Relaxed structures from a DFT study of CH3 adsorbed on Al/Ni-terminated NiAl(110) precovered with 2.4 (Cp) per nm²

They can include metastable forms and reference structures, such as a clean host or a free molecule. Learned potentials proposed many of the starting structures, and made any amorphous part.

A slab (Al56C21H23Ni56), relaxed in rev-vdW-DF2 with the first 56 atoms held:
156
Lattice="14.112 0 0 -4.704 11.6418 0 0 0 22.5" pbc="T T F"
Ni 0 0 6
Ni 7.056 0 6
Al 4.704 0.832 6
Al 11.76 0.832 6
Ni 2.352 1.663 6
Ni 9.408 1.663 6
Al 0 2.495 6
Al 7.056 2.495 6
Ni 4.704 3.326 6
Ni 11.76 3.326 6
Al 2.352 4.158 6
Al 9.408 4.158 6
Ni 0 4.989 6
Ni 7.056 4.989 6
Al -2.352 5.821 6
Al 4.704 5.821 6
Ni 2.352 6.652 6
Ni 9.408 6.652 6
Al 0 7.484 6
Al 7.056 7.484 6
Ni -2.352 8.316 6
Ni 4.704 8.316 6
Al 2.352 9.147 6
Al 9.408 9.147 6
Ni 0 9.979 6
Ni 7.056 9.979 6
Al -2.352 10.81 6
Al 4.704 10.81 6
Ni 3.528 0 8.037
Ni 10.584 0 8.037
Al 1.176 0.832 8.037
Al 8.232 0.832 8.037
Ni 5.88 1.663 8.037
Ni 12.936 1.663 8.037
Al 3.528 2.495 8.037
Al 10.584 2.495 8.037
Ni 1.176 3.326 8.037
Ni 8.232 3.326 8.037
Al -1.176 4.158 8.037
Al 5.88 4.158 8.037
Ni 3.528 4.989 8.037
Ni 10.584 4.989 8.037
Al 1.176 5.821 8.037
Al 8.232 5.821 8.037
Ni -1.176 6.652 8.037
Ni 5.88 6.652 8.037
Al 3.528 7.484 8.037
Al 10.584 7.484 8.037
Ni 1.176 8.316 8.037
Ni 8.232 8.316 8.037
Al -1.176 9.147 8.037
Al 5.88 9.147 8.037
Ni -3.528 9.979 8.037
Ni 3.528 9.979 8.037
Al 1.176 10.81 8.037
Al 8.232 10.81 8.037
Al 11.767 0.831 9.998
Ni 11.757 3.348 10.038
Al 2.354 4.142 10.048
Ni 7.089 4.95 10.032
Al 4.719 5.816 10.012
Ni 2.376 6.67 10.017
Al 7.052 7.468 10
Ni 0.001 9.977 9.96
Ni 7.057 9.966 10.034
Al -2.364 10.79 10.049
Ni 7.078 0.013 10.146
Al 4.736 0.831 10.061
Ni 2.36 1.654 10.101
Ni 9.368 1.652 10.076
Al 0.024 2.493 10.058
Al 7.055 2.479 10.133
Ni 4.694 3.29 10.109
Al 9.421 4.148 10.093
Ni 0.002 4.998 10.064
Al -2.337 5.824 10.138
Ni 9.455 6.641 10.073
Al -0.019 7.473 10.056
Ni -2.371 8.295 10.144
Ni 4.686 8.296 10.134
Al 2.364 9.158 10.055
Al 9.42 9.158 10.07
Al 4.691 10.772 10.075
Ni -4.695 11.631 10.112
Ni 3.526 0.004 11.917
Ni 12.933 1.613 11.941
Ni 3.596 5.034 11.916
Ni 5.881 6.662 11.94
Ni 1.196 8.302 11.93
Ni 8.164 8.287 11.908
Ni 5.954 11.63 11.906
Ni 1.173 3.33 12.042
Al 1.242 5.848 12.04
Al 10.626 2.415 12.054
Ni 8.255 3.387 12.14
Al -1.139 4.086 12.082
Al 5.888 4.204 12.073
Ni 10.606 4.883 12.147
Al 8.206 5.865 12.052
Al -1.1 9.179 12.065
Ni 3.523 9.875 12.092
Ni -3.519 10.016 12.081
Al 1.114 10.763 12.078
Al 8.313 0.736 12.178
Al 1.151 0.833 12.18
Ni 5.796 1.663 12.169
Al 3.492 2.48 12.196
Ni -1.074 6.642 12.173
Al 10.517 7.529 12.176
Al 5.907 9.136 12.207
Al 8.207 10.78 12.192
Al 3.534 7.417 12.283
C 2.631 3.265 13.942
H 1.534 3.468 14.037
C 8.427 2.645 14.127
C 6.071 2.671 14.073
C 7.29 3.519 14.058
C 11.611 4.764 14.069
C 10.444 5.598 14.129
C -1.314 5.654 14.094
C 6.495 1.305 14.165
C 7.964 1.253 14.202
C -1.783 7.001 14.179
C 10.861 7.005 14.205
H 3.131 4.194 14.263
C 3.643 9.487 14.336
C -3.614 10.349 14.27
H -2.889 9.553 14.427
H 2.896 10.273 14.431
C 1.427 0.094 14.495
H 5.138 3.026 14.511
H 9.388 2.95 14.541
H 11.649 3.756 14.489
H 7.28 4.525 14.482
H -0.357 5.331 14.507
H 9.495 5.261 14.547
H 2.453 0.454 14.566
H 5.865 0.523 14.591
H -1.176 7.811 14.585
C 3.348 8.098 14.597
H 8.547 9.283 14.593
C 5.048 9.659 14.584
C 9.093 10.225 14.559
H 5.565 10.618 14.591
H 2.839 2.474 14.684
H 2.342 7.692 14.688
H 8.477 0.547 14.86
C 0.255 0.782 14.866
H 10.318 7.694 14.857
C 5.592 8.407 14.944
C 8.592 11.496 14.897
C 4.549 7.454 14.958
H 12.26 0.096 15.126
H 0.177 1.845 15.084
H 4.66 6.394 15.181
H 6.639 8.201 15.156

A slab (Al56C21H23Ni56), relaxed in rev-vdW-DF2 with the first 56 atoms held:
156
Lattice="14.112 0 0 -4.704 11.6418 0 0 0 22.5" pbc="T T F"
Ni 0 0 6
Ni 7.056 0 6
Al 4.704 0.832 6
Al 11.76 0.832 6
Ni 2.352 1.663 6
Ni 9.408 1.663 6
Al 0 2.495 6
Al 7.056 2.495 6
Ni 4.704 3.326 6
Ni 11.76 3.326 6
Al 2.352 4.158 6
Al 9.408 4.158 6
Ni 0 4.989 6
Ni 7.056 4.989 6
Al -2.352 5.821 6
Al 4.704 5.821 6
Ni 2.352 6.652 6
Ni 9.408 6.652 6
Al 0 7.484 6
Al 7.056 7.484 6
Ni -2.352 8.316 6
Ni 4.704 8.316 6
Al 2.352 9.147 6
Al 9.408 9.147 6
Ni 0 9.979 6
Ni 7.056 9.979 6
Al -2.352 10.81 6
Al 4.704 10.81 6
Ni 3.528 0 8.037
Ni 10.584 0 8.037
Al 1.176 0.832 8.037
Al 8.232 0.832 8.037
Ni 5.88 1.663 8.037
Ni 12.936 1.663 8.037
Al 3.528 2.495 8.037
Al 10.584 2.495 8.037
Ni 1.176 3.326 8.037
Ni 8.232 3.326 8.037
Al -1.176 4.158 8.037
Al 5.88 4.158 8.037
Ni 3.528 4.989 8.037
Ni 10.584 4.989 8.037
Al 1.176 5.821 8.037
Al 8.232 5.821 8.037
Ni -1.176 6.652 8.037
Ni 5.88 6.652 8.037
Al 3.528 7.484 8.037
Al 10.584 7.484 8.037
Ni 1.176 8.316 8.037
Ni 8.232 8.316 8.037
Al -1.176 9.147 8.037
Al 5.88 9.147 8.037
Ni -3.528 9.979 8.037
Ni 3.528 9.979 8.037
Al 1.176 10.81 8.037
Al 8.232 10.81 8.037
Al 11.748 0.812 10.049
Al 7.062 2.495 9.998
Ni 7.053 5.012 10.037
Al 11.761 5.805 10.049
Ni 2.385 6.613 10.032
Al 0.014 7.479 10.012
Ni -2.329 8.334 10.017
Al 2.347 9.131 9.999
Ni -4.704 11.64 9.96
Ni 2.352 11.63 10.034
Al 4.691 0.794 10.075
Ni 2.374 1.676 10.147
Ni 9.416 1.653 10.112
Al 0.032 2.494 10.062
Ni 4.664 3.315 10.076
Ni 11.768 3.318 10.103
Al 2.351 4.142 10.133
Al 9.431 4.156 10.057
Ni -0.011 4.953 10.11
Al 4.717 5.812 10.092
Ni 9.409 6.662 10.062
Al 7.07 7.488 10.138
Ni 4.751 8.304 10.072
Al 9.389 9.136 10.056
Ni -0.019 9.96 10.134
Ni 7.036 9.959 10.144
Al -2.34 10.821 10.056
Al 4.715 10.821 10.069
Ni 5.953 1.651 11.905
Ni 12.933 1.666 11.918
Ni 8.229 3.277 11.941
Ni -1.108 6.695 11.916
Ni 1.177 8.325 11.94
Ni -3.51 9.964 11.93
Ni 3.459 9.951 11.908
Ni 10.578 4.99 12.039
Al 10.648 7.508 12.04
Ni 10.589 0.038 12.081
Al 1.113 0.784 12.079
Al 5.922 4.079 12.053
Ni 3.551 5.053 12.14
Al 8.269 5.75 12.082
Al 1.184 5.867 12.073
Ni 5.903 6.548 12.147
Al 3.501 7.529 12.052
Al 8.306 10.843 12.066
Ni -1.181 11.537 12.094
Al 8.205 0.802 12.192
Al 3.61 2.399 12.178
Al 10.558 2.494 12.181
Ni 1.093 3.324 12.17
Al -1.212 4.142 12.201
Ni 8.333 8.307 12.172
Al 5.812 9.193 12.176
Al 1.201 10.799 12.207
Al -1.172 9.078 12.278
C 12.047 4.922 13.951
H 10.95 5.124 14.043
C 1.368 4.333 14.072
C 3.724 4.314 14.125
C 2.585 5.184 14.056
C 6.909 6.429 14.069
C 5.74 7.261 14.129
C 8.094 7.321 14.095
C 3.265 2.92 14.202
C 1.797 2.968 14.166
C 6.155 8.668 14.206
C 7.623 8.667 14.18
C 10.478 0.374 14.274
H -1.567 5.852 14.27
C -1.056 11.155 14.332
H 2.919 0.315 14.432
H 6.498 11.217 14.425
C 10.819 1.759 14.499
H 4.684 4.622 14.541
H 0.435 4.685 14.511
H 6.949 5.421 14.488
H 2.572 6.191 14.481
H 4.792 6.922 14.547
H 9.052 7 14.507
C 9.072 0.253 14.56
H 5.592 0.599 14.606
H 11.845 2.117 14.571
H 1.169 2.184 14.592
H 8.229 9.479 14.585
C -1.383 9.772 14.588
H 3.82 10.954 14.596
C 0.351 11.293 14.59
H 12.255 4.133 14.694
H -2.4 9.388 14.67
C 8.574 1.526 14.897
H 3.783 2.217 14.86
C 9.647 2.45 14.868
H 5.61 9.357 14.857
C 0.865 10.029 14.949
C -0.2 9.099 14.953
H 7.539 1.77 15.124
H 9.572 3.514 15.085
H -0.115 8.037 15.174
H 1.905 9.797 15.164

A slab (Al56C21H23Ni56), relaxed in rev-vdW-DF2 with the first 56 atoms held:
156
Lattice="14.112 0 0 -4.704 11.6418 0 0 0 22.5" pbc="T T F"
Ni 0 0 6
Ni 7.056 0 6
Al 4.704 0.832 6
Al 11.76 0.832 6
Ni 2.352 1.663 6
Ni 9.408 1.663 6
Al 0 2.495 6
Al 7.056 2.495 6
Ni 4.704 3.326 6
Ni 11.76 3.326 6
Al 2.352 4.158 6
Al 9.408 4.158 6
Ni 0 4.989 6
Ni 7.056 4.989 6
Al -2.352 5.821 6
Al 4.704 5.821 6
Ni 2.352 6.652 6
Ni 9.408 6.652 6
Al 0 7.484 6
Al 7.056 7.484 6
Ni -2.352 8.316 6
Ni 4.704 8.316 6
Al 2.352 9.147 6
Al 9.408 9.147 6
Ni 0 9.979 6
Ni 7.056 9.979 6
Al -2.352 10.81 6
Al 4.704 10.81 6
Ni 3.528 0 8.037
Ni 10.584 0 8.037
Al 1.176 0.832 8.037
Al 8.232 0.832 8.037
Ni 5.88 1.663 8.037
Ni 12.936 1.663 8.037
Al 3.528 2.495 8.037
Al 10.584 2.495 8.037
Ni 1.176 3.326 8.037
Ni 8.232 3.326 8.037
Al -1.176 4.158 8.037
Al 5.88 4.158 8.037
Ni 3.528 4.989 8.037
Ni 10.584 4.989 8.037
Al 1.176 5.821 8.037
Al 8.232 5.821 8.037
Ni -1.176 6.652 8.037
Ni 5.88 6.652 8.037
Al 3.528 7.484 8.037
Al 10.584 7.484 8.037
Ni 1.176 8.316 8.037
Ni 8.232 8.316 8.037
Al -1.176 9.147 8.037
Al 5.88 9.147 8.037
Ni -3.528 9.979 8.037
Ni 3.528 9.979 8.037
Al 1.176 10.81 8.037
Al 8.232 10.81 8.037
Ni 9.417 1.646 10.037
Al 9.41 4.17 10.018
Ni -0.004 5.024 10.017
Al -2.359 5.841 10.023
Al 4.701 5.816 10.007
Al 7.068 7.498 10.049
Ni -2.354 8.338 10.031
Ni 4.665 8.322 10.023
Ni -0.003 9.982 10.038
Al -2.361 10.842 9.993
Ni 14.074 0.035 10.091
Al 11.748 0.83 10.134
Al 4.687 0.867 10.08
Ni 2.333 1.714 10.077
Al -0.005 2.523 10.101
Al 7.019 2.486 10.072
Ni 4.695 3.323 10.134
Ni 11.771 3.309 10.055
Al 2.325 4.165 10.063
Ni 7.054 4.987 10.056
Ni 2.359 6.675 10.063
Ni 9.395 6.661 10.139
Al 0.024 7.528 10.075
Al 2.339 9.144 10.113
Al 9.394 9.142 10.077
Ni 7.063 10.01 10.121
Al 4.688 10.807 10.095
Ni 2.328 11.623 10.062
Ni 8.261 3.36 11.921
Ni 3.553 4.999 11.932
Ni 10.582 5.024 11.947
Ni 5.85 6.633 11.908
Ni -1.188 6.688 11.928
Ni -3.468 10.035 11.912
Al 8.189 0.882 12.045
Al 5.842 9.109 12.024
Ni -1.253 11.629 11.951
Al 1.175 0.865 12.101
Ni 12.91 1.783 12.135
Al 10.542 2.563 12.091
Ni 1.144 3.422 12.124
Al -1.183 4.266 12.085
Al 1.163 5.844 12.068
Ni 8.232 8.242 12.084
Al -1.215 9.164 12.135
Ni 3.455 10.008 12.131
Al 1.073 10.856 12.055
Ni 5.833 1.692 12.154
Al 3.471 2.514 12.239
Al 5.887 4.205 12.216
Al 8.222 5.78 12.229
Al 3.572 7.429 12.182
Al 10.634 7.505 12.2
Ni 1.157 8.347 12.198
Al 8.293 10.755 12.162
Ni 5.788 11.635 12.157
C 11.884 1.865 14.042
C 0.593 4.09 14.016
C 10.709 0.954 14.066
C 13.066 1.047 14.112
C 1.718 9.507 14.129
C 6.499 11.254 14.147
C 3.155 9.765 14.238
C 7.968 11.275 14.188
C 5.638 1.972 14.347
H -0.463 4.164 14.345
C 8.383 7.883 14.307
C 1.488 8.104 14.347
H 1.07 4.997 14.43
H 7.616 8.644 14.445
H 0.968 10.261 14.394
H 6.203 1.054 14.521
H 9.756 1.267 14.499
H -0.114 1.406 14.55
H 11.833 2.858 14.493
H 1.028 3.228 14.545
C 9.79 8.11 14.499
H 10.274 9.086 14.508
C 4.222 2.084 14.614
C 6.196 3.282 14.577
H 7.263 3.5 14.597
C 8.155 6.484 14.577
H 0.53 7.68 14.642
C 3.753 8.501 14.598
H 5.913 10.438 14.569
H 3.539 10.717 14.608
H 3.542 1.236 14.692
H 7.171 6.038 14.703
C 2.768 7.511 14.651
C 10.399 6.877 14.827
H 4.81 8.34 14.81
H 8.513 10.596 14.849
C 5.149 4.156 14.926
C 9.392 5.885 14.886
H 2.935 6.467 14.912
C 3.94 3.419 14.953
H -2.65 6.719 15
H 9.552 4.83 15.102
H 5.239 5.221 15.136
H 2.961 3.824 15.195

A slab (Al56C21H23Ni56), relaxed in rev-vdW-DF2 with the first 56 atoms held:
156
Lattice="14.112 0 0 -4.704 11.6418 0 0 0 22.5" pbc="T T F"
Ni 0 0 6
Ni 7.056 0 6
Al 4.704 0.832 6
Al 11.76 0.832 6
Ni 2.352 1.663 6
Ni 9.408 1.663 6
Al 0 2.495 6
Al 7.056 2.495 6
Ni 4.704 3.326 6
Ni 11.76 3.326 6
Al 2.352 4.158 6
Al 9.408 4.158 6
Ni 0 4.989 6
Ni 7.056 4.989 6
Al -2.352 5.821 6
Al 4.704 5.821 6
Ni 2.352 6.652 6
Ni 9.408 6.652 6
Al 0 7.484 6
Al 7.056 7.484 6
Ni -2.352 8.316 6
Ni 4.704 8.316 6
Al 2.352 9.147 6
Al 9.408 9.147 6
Ni 0 9.979 6
Ni 7.056 9.979 6
Al -2.352 10.81 6
Al 4.704 10.81 6
Ni 3.528 0 8.037
Ni 10.584 0 8.037
Al 1.176 0.832 8.037
Al 8.232 0.832 8.037
Ni 5.88 1.663 8.037
Ni 12.936 1.663 8.037
Al 3.528 2.495 8.037
Al 10.584 2.495 8.037
Ni 1.176 3.326 8.037
Ni 8.232 3.326 8.037
Al -1.176 4.158 8.037
Al 5.88 4.158 8.037
Ni 3.528 4.989 8.037
Ni 10.584 4.989 8.037
Al 1.176 5.821 8.037
Al 8.232 5.821 8.037
Ni -1.176 6.652 8.037
Ni 5.88 6.652 8.037
Al 3.528 7.484 8.037
Al 10.584 7.484 8.037
Ni 1.176 8.316 8.037
Ni 8.232 8.316 8.037
Al -1.176 9.147 8.037
Al 5.88 9.147 8.037
Ni -3.528 9.979 8.037
Ni 3.528 9.979 8.037
Al 1.176 10.81 8.037
Al 8.232 10.81 8.037
Al 11.766 0.823 9.996
Al 0.003 2.494 10.02
Al 7.061 2.48 9.987
Ni 4.697 3.292 10.044
Al 2.381 4.156 10.046
Ni 0 5.006 10.029
Ni 2.349 6.627 10.012
Al 0.007 7.486 9.998
Ni -2.363 8.356 10.029
Ni 7.079 9.937 10.023
Al 4.697 0.807 10.088
Ni 9.41 1.635 10.051
Ni 11.773 3.336 10.114
Al 9.447 4.147 10.073
Ni 7.083 5.006 10.053
Al 4.704 5.798 10.1
Al 11.755 5.814 10.051
Ni 9.373 6.634 10.102
Al 7.047 7.461 10.133
Ni 4.695 8.277 10.104
Al 2.367 9.145 10.076
Al 9.404 9.131 10.088
Ni 0.002 9.996 10.087
Al -2.345 10.822 10.135
Al 4.693 10.784 10.065
Ni -4.662 11.625 10.075
Ni 2.379 11.623 10.111
Ni 2.369 1.657 10.162
Ni 10.631 0.018 11.917
Ni 5.971 1.65 11.933
Ni 12.886 1.681 11.912
Ni 8.204 3.245 11.899
Ni 1.146 3.35 11.897
Ni -1.129 6.678 11.921
Ni 1.129 8.274 11.939
Al 5.925 4.112 12.031
Al 10.633 7.447 12.016
Ni 3.501 4.935 12.074
Ni 10.69 4.943 12.085
Al 1.16 5.835 12.136
Al 3.429 7.438 12.089
Al -1.155 9.098 12.099
Al 5.896 9.177 12.054
Ni -3.565 9.921 12.136
Ni 3.551 9.979 12.125
Al 8.2 10.856 12.054
Al 8.279 0.841 12.232
Al 1.096 0.918 12.171
Al 3.609 2.472 12.2
Al 10.574 2.46 12.195
Al -1.099 4.153 12.231
Al 8.287 5.698 12.151
Ni 5.754 6.651 12.168
Ni 8.241 8.343 12.156
Al 1.222 10.797 12.181
Ni -1.087 11.6 12.184
C 3.404 3.582 13.97
H 3.415 4.701 14.041
C 6.441 6.22 14.131
C 6.024 7.589 14.076
C 8.378 7.557 14.136
C 7.244 8.435 14.074
C -2.689 9.77 14.068
C -1.435 10.557 14.072
C -3.781 10.696 14.134
C 2.913 0.307 14.156
C 1.45 0.423 14.204
C 7.909 6.161 14.176
C 10.995 4.687 14.311
C 3.415 10.293 14.299
H 10.438 5.615 14.421
H 2.462 3.286 14.457
C -1.696 4.604 14.541
H 5.093 7.917 14.538
H -2.721 8.764 14.491
H 4.019 9.401 14.454
H 7.24 9.435 14.513
H -0.531 10.162 14.531
H 9.35 10.434 14.531
H 9.671 0.249 14.578
H 3.561 1.052 14.611
H 9.397 3.145 14.632
H 4.261 3.242 14.579
C 10.46 3.38 14.583
H 5.817 5.433 14.557
H -1.031 5.465 14.603
H 9.333 7.861 14.568
C 2.005 10.322 14.603
C 3.912 11.623 14.566
H 1.388 9.425 14.657
H 0.968 1.171 14.837
H 8.395 5.431 14.828
C 11.529 2.526 14.928
C 12.726 3.277 14.904
C 7.536 0.785 14.966
C 1.664 11.628 14.995
H -0.389 2.899 15.118
H 11.456 1.464 15.151
H 7.575 1.848 15.199
H 5.379 0.336 15.28

A slab (Al56C20H20Ni56), relaxed in rev-vdW-DF2 with the first 56 atoms held:
152
Lattice="14.112 0 0 -4.704 11.6418 0 0 0 22.5" pbc="T T F"
Ni 0 0 6
Ni 7.056 0 6
Al 4.704 0.832 6
Al 11.76 0.832 6
Ni 2.352 1.663 6
Ni 9.408 1.663 6
Al 0 2.495 6
Al 7.056 2.495 6
Ni 4.704 3.326 6
Ni 11.76 3.326 6
Al 2.352 4.158 6
Al 9.408 4.158 6
Ni 0 4.989 6
Ni 7.056 4.989 6
Al -2.352 5.821 6
Al 4.704 5.821 6
Ni 2.352 6.652 6
Ni 9.408 6.652 6
Al 0 7.484 6
Al 7.056 7.484 6
Ni -2.352 8.316 6
Ni 4.704 8.316 6
Al 2.352 9.147 6
Al 9.408 9.147 6
Ni 0 9.979 6
Ni 7.056 9.979 6
Al -2.352 10.81 6
Al 4.704 10.81 6
Ni 3.528 0 8.037
Ni 10.584 0 8.037
Al 1.176 0.832 8.037
Al 8.232 0.832 8.037
Ni 5.88 1.663 8.037
Ni 12.936 1.663 8.037
Al 3.528 2.495 8.037
Al 10.584 2.495 8.037
Ni 1.176 3.326 8.037
Ni 8.232 3.326 8.037
Al -1.176 4.158 8.037
Al 5.88 4.158 8.037
Ni 3.528 4.989 8.037
Ni 10.584 4.989 8.037
Al 1.176 5.821 8.037
Al 8.232 5.821 8.037
Ni -1.176 6.652 8.037
Ni 5.88 6.652 8.037
Al 3.528 7.484 8.037
Al 10.584 7.484 8.037
Ni 1.176 8.316 8.037
Ni 8.232 8.316 8.037
Al -1.176 9.147 8.037
Al 5.88 9.147 8.037
Ni -3.528 9.979 8.037
Ni 3.528 9.979 8.037
Al 1.176 10.81 8.037
Al 8.232 10.81 8.037
Al 11.769 0.841 10
Ni 2.341 1.652 10.043
Al 0.005 2.504 10.032
Ni 11.743 3.362 10.042
Al 2.352 4.158 10.018
Ni 7.073 4.953 10.042
Al 4.699 5.812 10.032
Ni 2.363 6.664 10.043
Al 7.047 7.474 10
Ni 0 9.979 9.962
Ni 7.056 9.979 10.037
Ni 0.023 0.017 10.137
Ni 7.073 0.009 10.146
Al 4.727 0.836 10.065
Ni 9.364 1.658 10.076
Al 7.051 2.478 10.141
Ni 4.71 3.297 10.058
Al 9.408 4.158 10.098
Ni -0.006 5.019 10.058
Al -2.347 5.837 10.141
Ni 9.452 6.658 10.075
Al -0.023 7.479 10.065
Ni -2.369 8.307 10.147
Ni 4.681 8.299 10.138
Al 2.359 9.155 10.059
Al 9.424 9.181 10.079
Al -2.359 10.803 10.059
Al 4.689 10.777 10.079
Ni 3.519 0.03 11.94
Ni 10.66 0.009 11.904
Ni 12.944 1.648 11.939
Ni 5.872 6.667 11.939
Ni 1.185 8.286 11.94
Ni 8.156 8.307 11.904
Ni 1.176 3.352 11.95
Ni 3.528 4.964 11.95
Al 10.617 2.435 12.053
Al 3.467 2.515 12.114
Ni 8.22 3.408 12.149
Al -1.137 4.107 12.085
Al 5.841 4.209 12.085
Ni 10.596 4.907 12.149
Al 1.237 5.801 12.115
Al 8.199 5.88 12.053
Al -1.108 9.196 12.077
Ni 3.512 9.874 12.096
Ni -3.511 10.083 12.096
Al 1.109 10.761 12.077
Al 8.308 0.744 12.177
Ni 5.782 1.66 12.176
Ni -1.079 6.656 12.176
Al 10.508 7.572 12.177
Al 5.901 9.151 12.202
Al 8.212 10.807 12.201
Al 1.177 0.921 12.259
Al 3.527 7.395 12.26
C 6.042 2.643 14.102
C 8.395 2.674 14.129
C 7.237 3.52 14.075
C 11.58 4.795 14.075
C 10.421 5.64 14.129
C -1.337 5.673 14.102
C 6.495 1.29 14.181
C 7.965 1.269 14.2
C -1.792 7.026 14.181
C 10.85 7.045 14.2
C 3.638 9.508 14.318
C -3.634 10.447 14.316
H 2.913 10.309 14.449
H 5.089 2.979 14.513
H 9.35 3 14.543
H 11.609 3.787 14.494
H 7.21 4.528 14.494
H -0.384 5.338 14.513
H 9.467 5.313 14.543
H -2.913 9.642 14.45
C 1.405 0.189 14.555
H 5.882 0.486 14.59
H 2.423 0.568 14.639
H 2.296 7.737 14.645
H -1.18 7.83 14.59
C 3.312 8.121 14.558
H 8.524 9.38 14.601
C 5.048 9.64 14.567
C 9.067 10.323 14.569
H 5.587 10.587 14.598
H 8.499 0.574 14.854
C 0.224 0.879 14.897
C 4.497 7.44 14.899
H 10.315 7.739 14.854
C 5.564 8.37 14.902
C 8.56 11.596 14.902
H 12.224 0.196 15.108
H 0.15 1.945 15.099
H 4.579 6.374 15.102
H 6.606 8.135 15.107
